Relaxed structures: Fddd TiSi2(001) on Pm-3m HfIr3(111)

4 cells of TiSi2(001) on 3 of HfIr3(111), with [1-10] along [1-21]; the film is strained by +1.2% and +0.7% in the plane and −0.1% along its normal. The learned potential PET-MAD placed the film on the substrate, for up to three pairs of terminations. DFT then relaxed up to 6 Å on each side of the interface, with the rest of the substrate held and the rest of the film rigid, and the same atoms of each slab alone.

The interface (18 Hf, 54 Ir, 48 Si and 24 Ti atoms), relaxed in r2SCAN+rVV10:
144
Lattice="0 9.6167 0 -8.3283 -4.8083 0 0 0 38.4" pbc="T T F"
Ir -8.327 -3.205 7.204
Ir -6.945 -0.809 7.203
Ir -4.165 -0.805 7.204
Hf -8.326 1.599 7.229
Ir -5.551 1.603 7.204
Hf -2.774 1.599 7.229
Ir -6.941 4.003 7.204
Ir -4.169 3.999 7.203
Ir -1.388 4.003 7.204
Hf -5.55 6.407 7.229
Ir -2.775 6.412 7.204
Ir -1.393 8.808 7.203
Ir -6.938 -4.003 9.42
Ir -5.554 -1.608 9.419
Hf -2.782 -1.6 9.406
Ir -6.942 0.802 9.42
Ir -4.161 0.806 9.42
Ir -1.39 0.802 9.42
Hf -5.558 3.208 9.406
Ir -2.778 3.201 9.419
Hf -0.006 3.208 9.406
Ir -4.166 5.61 9.42
Ir -1.385 5.614 9.42
Ir -0.002 8.009 9.419
Ir -6.94 -2.404 11.691
Ir -4.164 -2.404 11.691
Hf -5.552 0 11.691
Ir -2.776 0 11.691
Hf 0 0 11.691
Ir -6.94 2.404 11.691
Ir -4.164 2.404 11.691
Ir -1.388 2.404 11.691
Ir -5.552 4.808 11.691
Hf -2.776 4.808 11.691
Ir 0 4.808 11.691
Ir -1.388 7.213 11.691
Hf -5.549 -3.2 13.926
Hf -8.325 1.605 13.926
Hf -2.776 1.604 13.926
Ir -6.942 -0.801 13.967
Ir -4.157 -0.796 13.975
Ir -5.547 1.609 13.975
Ir 0 1.612 13.963
Ir -6.937 4.006 13.967
Ir -4.172 4.012 13.968
Ir -1.384 4.007 13.963
Ir -2.774 6.42 13.97
Ir -1.386 8.81 13.968
Ir -6.925 -3.992 16.204
Ir -5.554 -1.612 16.216
Ir -6.957 0.813 16.222
Ir -1.407 0.819 16.216
Ir -8.313 3.19 16.22
Ir -2.771 3.189 16.209
Ir -4.18 5.634 16.226
Ir -1.366 5.62 16.212
Hf -8.322 -1.596 16.262
Hf -2.768 -1.599 16.253
Ir -4.133 0.822 16.25
Hf -5.543 3.212 16.254
Hf -5.553 0.006 18.307
Hf -0.003 0.013 18.311
Hf -2.777 4.81 18.297
Ir -6.926 -2.412 18.598
Ir -4.19 -2.402 18.641
Ir -6.958 2.392 18.61
Ir -1.39 2.406 18.568
Ir -0.002 4.832 18.623
Ir -5.555 4.857 18.567
Ir -1.358 7.203 18.571
Ir -2.77 0.041 18.669
Ir -4.132 2.414 18.716
Si -5.665 3.257 20.442
Si -2.752 7.908 20.445
Si -5.611 -1.742 20.601
Si -7.029 0.813 20.598
Si -1.405 0.794 20.605
Si -2.728 3.165 20.606
Ti -0.007 3.157 20.644
Si -6.959 5.527 20.597
Si -1.474 5.595 20.587
Ti -4.145 0.783 20.763
Ti -4.175 5.53 20.756
Ti -0.037 7.984 20.755
Ti -6.321 -0.487 22.739
Si -7.729 -2.948 22.779
Si -3.571 -0.548 22.798
Si -0.778 -0.427 22.818
Si -7.736 1.865 22.792
Ti -2.187 1.895 22.774
Si -4.942 1.955 22.821
Si -3.58 4.241 22.806
Ti -6.333 4.298 22.761
Si -0.766 4.373 22.784
Ti -2.176 6.742 22.762
Si -4.924 6.772 22.797
Ti -6.33 -2.893 24.91
Si -7.736 -0.541 24.903
Ti -2.168 -0.491 24.925
Si -4.935 -0.45 24.899
Ti -6.337 1.911 24.926
Si -3.582 1.865 24.918
Si -0.763 1.962 24.905
Si -7.734 4.266 24.911
Ti -2.167 4.313 24.917
Si -4.93 4.359 24.909
Si -3.569 6.674 24.912
Si -0.773 6.761 24.909
Si -7.023 -1.658 27.031
Ti -4.252 -1.694 27.022
Si -5.646 0.675 27.031
Si -2.858 0.746 27.031
Ti -0.088 0.711 27.022
Ti -4.252 3.115 27.022
Si -1.482 3.079 27.031
Si -7.023 3.15 27.031
Si -5.646 5.483 27.031
Ti -0.088 5.519 27.022
Si -2.858 5.554 27.031
Si -1.482 7.888 27.031
Si -5.661 -1.702 29.12
Si -7.006 0.724 29.12
Si -1.497 0.703 29.12
Si -5.661 3.107 29.12
Si -2.842 3.128 29.12
Si -7.006 5.532 29.12
Si -1.497 5.511 29.12
Si -2.842 7.936 29.12
Ti -4.252 0.713 29.164
Ti -0.088 3.117 29.164
Ti -4.252 5.521 29.164
Ti -0.088 7.925 29.164
Si -7.664 -3.012 31.226
Si -5.003 -2.776 31.228
Si -3.5 -0.608 31.226
Ti -6.336 -0.493 31.235
Si -0.839 -0.372 31.228
Si -7.664 1.796 31.226
Ti -2.172 1.911 31.235
Si -5.003 2.033 31.228
Si -3.5 4.2 31.226
Ti -6.336 4.315 31.235
Si -0.839 4.437 31.228
Ti -2.172 6.719 31.235

The strained slab of Fddd TiSi2(001) alone (48 Si and 24 Ti atoms), relaxed in r2SCAN+rVV10:
72
Lattice="0 9.6167 0 -8.3283 -4.8083 0 0 0 24" pbc="T T F"
Si -7.092 -3.879 6.7
Si -5.561 -1.841 6.7
Si -2.92 -1.486 6.7
Si -1.396 0.565 6.7
Ti -4.24 0.745 6.738
Si -7.09 0.924 6.701
Si -5.559 2.962 6.7
Ti -0.085 3.147 6.737
Si -2.926 3.328 6.7
Si -1.401 5.379 6.7
Ti -4.244 5.554 6.738
Ti -0.08 7.955 6.738
Ti -6.326 -0.458 8.74
Ti -2.162 1.946 8.74
Ti -6.326 4.35 8.736
Ti -2.162 6.755 8.743
Si -7.743 -2.893 8.842
Si -4.91 -2.831 8.842
Si -3.576 -0.49 8.84
Si -0.747 -0.428 8.84
Si -7.742 1.914 8.842
Si -4.91 1.976 8.842
Si -3.577 4.32 8.84
Si -0.748 4.381 8.84
Ti -6.326 -2.862 10.947
Si -7.713 -0.507 10.928
Ti -2.162 -0.458 10.947
Si -4.939 -0.409 10.928
Ti -6.326 1.946 10.947
Si -3.548 1.898 10.929
Si -0.775 1.995 10.929
Si -7.712 4.302 10.927
Si -4.94 4.399 10.927
Ti -2.162 4.351 10.947
Si -3.55 6.705 10.93
Si -0.774 6.804 10.93
Ti -4.244 -1.66 13.041
Ti -0.08 0.744 13.041
Ti -4.244 3.148 13.041
Ti -0.08 5.552 13.041
Si -7.014 -1.625 13.05
Si -5.638 0.709 13.051
Si -2.85 0.779 13.05
Si -1.474 3.113 13.051
Si -7.014 3.184 13.05
Si -5.638 5.517 13.051
Si -2.85 5.588 13.05
Si -1.474 7.921 13.051
Si -5.653 -1.668 15.14
Si -1.489 0.736 15.14
Si -6.998 0.757 15.14
Si -5.653 3.14 15.14
Si -2.834 3.162 15.14
Si -1.489 5.544 15.14
Si -6.998 5.566 15.14
Si -2.834 7.97 15.14
Ti -4.244 0.746 15.184
Ti -0.08 3.15 15.184
Ti -4.244 5.555 15.184
Ti -0.08 7.959 15.184
Si -7.656 -2.979 17.245
Si -4.995 -2.742 17.248
Si -3.492 -0.574 17.245
Si -0.831 -0.338 17.248
Si -7.656 1.83 17.245
Si -4.995 2.066 17.248
Si -3.492 4.234 17.245
Si -0.831 4.47 17.248
Ti -6.328 -0.46 17.254
Ti -2.163 1.944 17.254
Ti -6.328 4.349 17.254
Ti -2.163 6.753 17.254
